Relaxed surfaces of SrCu2O4 (Fmmm)

Miller indices refer to the conventional cell with roughly a = 5.4 Å, b = 10.8 Å, c = 6.7 Å. A slab's termination, or an adsorbate's site, needn't be the most stable one. Unless it was free, the lattice is the bulk crystal's, which may come from another functional.

A (011) slab (6 Cu, 12 O and 3 Sr atoms), relaxed in r2SCAN:
21
Lattice="5.2969 0 0 0 6.4767 0 0 0 22.3348" pbc="T T F"
O 1.341 0.419 7.951
O 3.956 0.419 7.951
Cu 0 1.562 8.322
Cu 2.648 1.579 8.386
Sr 2.648 4.843 8.498
O 1.303 2.742 8.792
O 3.994 2.742 8.792
O 1.331 5.228 10.67
O 3.966 5.228 10.67
Sr 0 3.12 11.167
Cu 0 6.358 11.167
Cu 2.648 6.358 11.167
O 1.331 1.011 11.665
O 3.966 1.011 11.665
O 1.303 3.497 13.543
O 3.994 3.497 13.543
Sr 2.648 1.396 13.837
Cu 2.648 4.66 13.948
Cu 0 4.677 14.012
O 1.341 5.82 14.384
O 3.956 5.82 14.384

A (011) slab with OH added as an adsorbate (6 Cu, 1 H, 13 O and 3 Sr atoms, net moment 1 μB), relaxed in r2SCAN with the first 12 atoms held:
23
Lattice="5.2969 0 0 0 6.4767 0 0 0 22.3348" pbc="T T F"
O 1.341 0.419 6.701
O 3.956 0.419 6.701
Cu 0 1.562 7.072
Cu 2.648 1.579 7.136
Sr 2.648 4.843 7.248
O 1.303 2.742 7.542
O 3.994 2.742 7.542
O 1.331 5.228 9.42
O 3.966 5.228 9.42
Sr 0 3.12 9.917
Cu 0 6.358 9.917
Cu 2.648 6.358 9.917
O 1.329 0.983 10.476
O 3.967 0.991 10.459
O 4.014 3.531 12.139
O 1.3 3.523 12.164
Sr 2.647 1.392 12.715
Cu 0.009 4.641 12.76
Cu 2.664 4.534 12.874
O 3.962 5.741 13.229
O 1.356 5.695 13.333
O 2.703 3.284 14.47
H 2.037 3.667 15.055

A (011) slab with OH added as an adsorbate (6 Cu, 1 H, 13 O and 3 Sr atoms, net moment 1 μB), relaxed in r2SCAN with the first 12 atoms held:
23
Lattice="5.2969 0 0 0 6.4767 0 0 0 22.3348" pbc="T T F"
O 1.341 0.419 6.701
O 3.956 0.419 6.701
Cu 0 1.562 7.072
Cu 2.648 1.579 7.136
Sr 2.648 4.843 7.248
O 1.303 2.742 7.542
O 3.994 2.742 7.542
O 1.331 5.228 9.42
O 3.966 5.228 9.42
Sr 0 3.12 9.917
Cu 0 6.358 9.917
Cu 2.648 6.358 9.917
O 1.332 0.994 10.45
O 3.965 0.994 10.45
O 1.319 3.546 12.142
O 3.98 3.546 12.142
Cu 2.65 4.664 12.642
Sr 2.647 1.429 12.721
Cu 0.001 4.641 12.734
O 1.338 5.748 13.225
O 3.961 5.748 13.226
O 5.294 1.518 13.928
H 5.292 0.562 14.121

A (011) slab with OH added as an adsorbate (6 Cu, 1 H, 13 O and 3 Sr atoms, net moment 1 μB), relaxed in r2SCAN with the first 12 atoms held:
23
Lattice="5.2969 0 0 0 6.4767 0 0 0 22.3348" pbc="T T F"
O 1.341 0.419 6.701
O 3.956 0.419 6.701
Cu 0 1.562 7.072
Cu 2.648 1.579 7.136
Sr 2.648 4.843 7.248
O 1.303 2.742 7.542
O 3.994 2.742 7.542
O 1.331 5.228 9.42
O 3.966 5.228 9.42
Sr 0 3.12 9.917
Cu 0 6.358 9.917
Cu 2.648 6.358 9.917
O 3.963 1.009 10.433
O 1.332 0.999 10.452
O 4.082 3.593 12.242
O 1.352 3.485 12.299
Sr 2.687 1.497 12.563
Cu 0.126 4.689 12.767
Cu 2.693 4.679 12.819
O 4.127 5.953 13.087
O 1.375 5.876 13.372
H 0.126 0.184 14.213
O 4.43 0.323 14.257

A (011) slab (6 Cu, 12 O and 3 Sr atoms), relaxed in HSE06+D4 with the first 12 atoms held:
21
Lattice="5.2969 0 0 0 6.4767 0 0 0 22.3348" pbc="T T F"
O 1.341 0.419 6.701
O 3.956 0.419 6.701
Cu 0 1.562 7.072
Cu 2.648 1.579 7.136
Sr 2.648 4.843 7.248
O 1.303 2.742 7.542
O 3.994 2.742 7.542
O 1.331 5.228 9.42
O 3.966 5.228 9.42
Sr 0 3.12 9.917
Cu 0 6.358 9.917
Cu 2.648 6.358 9.917
O 1.33 1.005 10.402
O 3.967 1.005 10.402
O 1.303 3.509 12.294
O 3.994 3.509 12.294
Sr 2.648 1.407 12.558
Cu 2.648 4.665 12.691
Cu 0 4.682 12.76
O 1.342 5.826 13.103
O 3.955 5.826 13.103

A (011) slab with OH added as an adsorbate (6 Cu, 1 H, 13 O and 3 Sr atoms, net moment 1 μB), relaxed in HSE06+D4 with the first 12 atoms held:
23
Lattice="5.2969 0 0 0 6.4767 0 0 0 22.3348" pbc="T T F"
O 1.341 0.419 6.701
O 3.956 0.419 6.701
Cu 0 1.562 7.072
Cu 2.648 1.579 7.136
Sr 2.648 4.843 7.248
O 1.303 2.742 7.542
O 3.994 2.742 7.542
O 1.331 5.228 9.42
O 3.966 5.228 9.42
Sr 0 3.12 9.917
Cu 0 6.358 9.917
Cu 2.648 6.358 9.917
O 1.33 0.991 10.422
O 3.966 1.002 10.397
O 4.112 3.587 12.199
O 1.34 3.486 12.286
Sr 2.692 1.528 12.532
Cu 0.129 4.685 12.735
Cu 2.713 4.683 12.784
O 4.16 5.987 13.013
O 1.366 5.877 13.312
H 0.183 0.193 14.081
O 4.481 0.331 14.142
